Relaxed structures: BaMgLa2O5

One point defect at a time was put into BaMgLa2O5: O vacancy (6-fold site); Ba vacancy; La vacancy. The perfect cell has 45 atoms. Its lattice was held, and the atoms relaxed.

BaMgLa2O5 (Immm), relaxed in r2SCAN+D3(BJ)-ATM:
{"group": "Immm", "cell": {"a": 3.879, "b": 6.035, "c": 11.873}, "sites": [["Ba", "2a", 0, 0, 0], ["La", "4j", 0, 0.5, 0.2042], ["Mg", "2c", 0, 0, 0.5], ["O", "2d", 0, 0.5, 0], ["O", "8l", 0, 0.2413, 0.3587]]}

A neutral O vacancy (6-fold site) in BaMgLa2O5 (Immm), 45-atom cell, spin-polarized, relaxed in r2SCAN:
{"group": "C2/m", "cell": {"a": 13.145, "b": 11.904, "c": 9.857, "beta": 114.68}, "sites": [["Ba", "2b", 0, 0.5, 0], ["Ba", "4i", 0.0991, 0, 0.4001], ["Ba", "4i", 0.2023, 0.5, 0.8026], ["La", "4h", 0, 0.2912, 0.5], ["La", "8j", 0.1006, 0.2042, 0.8996], ["La", "8j", 0.1992, 0.2961, 0.3004], ["Mg", "2a", 0, 0, 0], ["Mg", "4i", 0.0966, 0.5, 0.4027], ["Mg", "4i", 0.2002, 0, 0.7979], ["O", "4i", 0.101, 0, 0.9007], ["O", "4i", 0.1967, 0.5, 0.2999], ["O", "8j", 0.0017, 0.3585, 0.2592], ["O", "8j", 0.0953, 0.1421, 0.1448], ["O", "8j", 0.1043, 0.1383, 0.6544], ["O", "8j", 0.1929, 0.3581, 0.5449], ["O", "8j", 0.2029, 0.358, 0.0571]]}

A neutral O vacancy (6-fold site) in BaMgLa2O5 (Immm), 45-atom cell, spin-polarized, relaxed in PBEsol:
{"group": "C2/m", "cell": {"a": 13.059, "b": 11.826, "c": 9.786, "beta": 114.86}, "sites": [["Ba", "2b", 0, 0.5, 0], ["Ba", "4i", 0.0998, 0, 0.4001], ["Ba", "4i", 0.2033, 0.5, 0.8045], ["La", "4h", 0, 0.2894, 0.5], ["La", "8j", 0.1006, 0.2045, 0.8996], ["La", "8j", 0.1989, 0.296, 0.3005], ["Mg", "2a", 0, 0, 0], ["Mg", "4i", 0.0962, 0.5, 0.4031], ["Mg", "4i", 0.2005, 0, 0.7978], ["O", "4i", 0.1019, 0, 0.9017], ["O", "4i", 0.1962, 0.5, 0.2999], ["O", "8j", 0.0004, 0.359, 0.26], ["O", "8j", 0.0953, 0.1427, 0.1454], ["O", "8j", 0.1042, 0.1384, 0.6536], ["O", "8j", 0.1924, 0.3585, 0.546], ["O", "8j", 0.2026, 0.3575, 0.0572]]}

A neutral O vacancy (6-fold site) in BaMgLa2O5 (Immm), 45-atom cell, spin-polarized, relaxed in r2SCAN+D3(BJ)-ATM:
{"group": "C2/m", "cell": {"a": 13.11, "b": 11.873, "c": 9.829, "beta": 114.71}, "sites": [["Ba", "2b", 0, 0.5, 0], ["Ba", "4i", 0.0992, 0, 0.4001], ["Ba", "4i", 0.2022, 0.5, 0.8024], ["La", "4h", 0, 0.2912, 0.5], ["La", "8j", 0.1006, 0.2042, 0.8996], ["La", "8j", 0.1991, 0.296, 0.3005], ["Mg", "2a", 0, 0, 0], ["Mg", "4i", 0.0964, 0.5, 0.4029], ["Mg", "4i", 0.2004, 0, 0.7979], ["O", "4i", 0.1011, 0, 0.9007], ["O", "4i", 0.1966, 0.5, 0.3], ["O", "8j", 0.0015, 0.3588, 0.2591], ["O", "8j", 0.0954, 0.1419, 0.145], ["O", "8j", 0.1043, 0.1381, 0.6542], ["O", "8j", 0.193, 0.3585, 0.5452], ["O", "8j", 0.2028, 0.3583, 0.057]]}

A neutral Ba vacancy in BaMgLa2O5 (Immm), 45-atom cell, spin-polarized, relaxed in r2SCAN:
{"group": "C2/m", "cell": {"a": 13.145, "b": 11.904, "c": 9.857, "beta": 114.68}, "sites": [["Ba", "4i", 0.1058, 0.5, 0.3917], ["Ba", "4i", 0.1764, 0, 0.8243], ["La", "4h", 0, 0.2078, 0.5], ["La", "8j", 0.0985, 0.2928, 0.9023], ["La", "8j", 0.1989, 0.2024, 0.2978], ["Mg", "2b", 0, 0.5, 0], ["Mg", "4i", 0.1041, 0, 0.4068], ["Mg", "4i", 0.194, 0.5, 0.7918], ["O", "2c", 0, 0, 0.5], ["O", "4i", 0.1008, 0.5, 0.902], ["O", "4i", 0.2151, 0, 0.3229], ["O", "8j", 0.0047, 0.1448, 0.2658], ["O", "8j", 0.0934, 0.3567, 0.1443], ["O", "8j", 0.101, 0.3593, 0.6582], ["O", "8j", 0.1969, 0.1459, 0.5459], ["O", "8j", 0.213, 0.146, 0.06]]}

A neutral Ba vacancy in BaMgLa2O5 (Immm), 45-atom cell, spin-polarized, relaxed in PBEsol:
{"group": "C2/m", "cell": {"a": 13.059, "b": 11.826, "c": 9.786, "beta": 114.86}, "sites": [["Ba", "4i", 0.1065, 0.5, 0.3903], ["Ba", "4i", 0.174, 0, 0.827], ["La", "4h", 0, 0.2075, 0.5], ["La", "8j", 0.0985, 0.2931, 0.9024], ["La", "8j", 0.1991, 0.2026, 0.2979], ["Mg", "2b", 0, 0.5, 0], ["Mg", "4i", 0.1046, 0, 0.4074], ["Mg", "4i", 0.1937, 0.5, 0.7911], ["O", "2c", 0, 0, 0.5], ["O", "4i", 0.1018, 0.5, 0.9032], ["O", "4i", 0.2167, 0, 0.3252], ["O", "8j", 0.0046, 0.1452, 0.2649], ["O", "8j", 0.0931, 0.3562, 0.1453], ["O", "8j", 0.1007, 0.3581, 0.6586], ["O", "8j", 0.1972, 0.1469, 0.5455], ["O", "8j", 0.2122, 0.1463, 0.0593]]}

A neutral Ba vacancy in BaMgLa2O5 (Immm), 45-atom cell, spin-polarized, relaxed in r2SCAN+D3(BJ)-ATM:
{"group": "C2/m", "cell": {"a": 13.11, "b": 11.873, "c": 9.829, "beta": 114.71}, "sites": [["Ba", "4i", 0.1051, 0.5, 0.3925], ["Ba", "4i", 0.1783, 0, 0.8223], ["La", "4h", 0, 0.2077, 0.5], ["La", "8j", 0.0984, 0.2925, 0.9023], ["La", "8j", 0.199, 0.2025, 0.2978], ["Mg", "2b", 0, 0.5, 0], ["Mg", "4i", 0.1033, 0, 0.4053], ["Mg", "4i", 0.1952, 0.5, 0.7936], ["O", "2c", 0, 0, 0.5], ["O", "4i", 0.1005, 0.5, 0.9017], ["O", "4i", 0.2149, 0, 0.3224], ["O", "8j", 0.0046, 0.1444, 0.2657], ["O", "8j", 0.0939, 0.357, 0.1444], ["O", "8j", 0.1008, 0.3595, 0.6579], ["O", "8j", 0.1969, 0.1455, 0.5463], ["O", "8j", 0.2131, 0.1455, 0.0597]]}

A neutral La vacancy in BaMgLa2O5 (Immm), 45-atom cell, spin-polarized, relaxed in r2SCAN:
{"group": "C2", "cell": {"a": 13.145, "b": 11.904, "c": 9.857, "beta": 114.68}, "sites": [["Ba", "2a", 0, 0.7964, 0], ["Ba", "4c", 0.0971, 0.2987, 0.4009], ["Ba", "4c", 0.1943, 0.8063, 0.782], ["La", "2b", 0, 0.6005, 0.5], ["La", "4c", 0.0968, 0.0911, 0.8958], ["La", "4c", 0.0989, 0.5047, 0.9009], ["La", "4c", 0.2002, 0.5897, 0.3083], ["La", "4c", 0.2027, 0.0064, 0.2984], ["Mg", "2a", 0, 0.2978, 0], ["Mg", "4c", 0.1024, 0.8141, 0.4023], ["Mg", "4c", 0.2086, 0.2979, 0.82], ["O", "2b", 0, 0.7997, 0.5], ["O", "4c", 0.007, 0.6565, 0.2565], ["O", "4c", 0.014, 0.9299, 0.2312], ["O", "4c", 0.0914, 0.297, 0.8885], ["O", "4c", 0.098, 0.155, 0.1365], ["O", "4c", 0.0987, 0.4413, 0.1399], ["O", "4c", 0.1022, 0.4512, 0.6556], ["O", "4c", 0.1182, 0.1802, 0.6456], ["O", "4c", 0.1969, 0.6623, 0.5494], ["O", "4c", 0.2055, 0.7946, 0.2987], ["O", "4c", 0.2063, 0.9384, 0.0523], ["O", "4c", 0.2087, 0.6551, 0.0556], ["O", "4c", 0.219, 0.9305, 0.5413]]}

A neutral La vacancy in BaMgLa2O5 (Immm), 45-atom cell, spin-polarized, relaxed in PBEsol:
{"group": "C2", "cell": {"a": 13.059, "b": 11.826, "c": 9.786, "beta": 114.86}, "sites": [["Ba", "2a", 0, 0.7977, 0], ["Ba", "4c", 0.0973, 0.2948, 0.4087], ["Ba", "4c", 0.196, 0.807, 0.7802], ["La", "2b", 0, 0.5983, 0.5], ["La", "4c", 0.0966, 0.0924, 0.8904], ["La", "4c", 0.0991, 0.5051, 0.9006], ["La", "4c", 0.2015, 0.0061, 0.2957], ["La", "4c", 0.2033, 0.5923, 0.3086], ["Mg", "2a", 0, 0.2979, 0], ["Mg", "4c", 0.0988, 0.8153, 0.4007], ["Mg", "4c", 0.2045, 0.3003, 0.8098], ["O", "2b", 0, 0.7972, 0.5], ["O", "4c", 0.0066, 0.6537, 0.258], ["O", "4c", 0.0112, 0.932, 0.2277], ["O", "4c", 0.0935, 0.2995, 0.8918], ["O", "4c", 0.0976, 0.1575, 0.1388], ["O", "4c", 0.0993, 0.4439, 0.1403], ["O", "4c", 0.1048, 0.4449, 0.6558], ["O", "4c", 0.1123, 0.1701, 0.6569], ["O", "4c", 0.1966, 0.7974, 0.2931], ["O", "4c", 0.1992, 0.6611, 0.5494], ["O", "4c", 0.2066, 0.6561, 0.0563], ["O", "4c", 0.2069, 0.9421, 0.052], ["O", "4c", 0.2219, 0.9306, 0.5408]]}

A neutral La vacancy in BaMgLa2O5 (Immm), 45-atom cell, spin-polarized, relaxed in r2SCAN+D3(BJ)-ATM:
{"group": "C2", "cell": {"a": 13.11, "b": 11.873, "c": 9.829, "beta": 114.71}, "sites": [["Ba", "2a", 0, 0.7961, 0], ["Ba", "4c", 0.097, 0.2983, 0.4009], ["Ba", "4c", 0.1944, 0.8064, 0.7828], ["La", "2b", 0, 0.6003, 0.5], ["La", "4c", 0.0967, 0.0912, 0.8947], ["La", "4c", 0.0989, 0.5049, 0.9009], ["La", "4c", 0.2006, 0.5896, 0.3083], ["La", "4c", 0.2025, 0.0066, 0.2983], ["Mg", "2a", 0, 0.2977, 0], ["Mg", "4c", 0.1024, 0.8138, 0.4024], ["Mg", "4c", 0.2083, 0.2984, 0.8194], ["O", "2b", 0, 0.7999, 0.5], ["O", "4c", 0.0068, 0.6568, 0.2565], ["O", "4c", 0.0138, 0.9298, 0.2315], ["O", "4c", 0.0916, 0.2972, 0.8887], ["O", "4c", 0.0981, 0.1555, 0.1368], ["O", "4c", 0.0987, 0.4411, 0.1402], ["O", "4c", 0.1022, 0.4504, 0.6555], ["O", "4c", 0.1171, 0.1792, 0.6459], ["O", "4c", 0.1969, 0.6625, 0.5493], ["O", "4c", 0.2052, 0.7948, 0.2986], ["O", "4c", 0.2061, 0.9385, 0.0519], ["O", "4c", 0.2085, 0.6556, 0.0556], ["O", "4c", 0.2187, 0.9304, 0.5414]]}
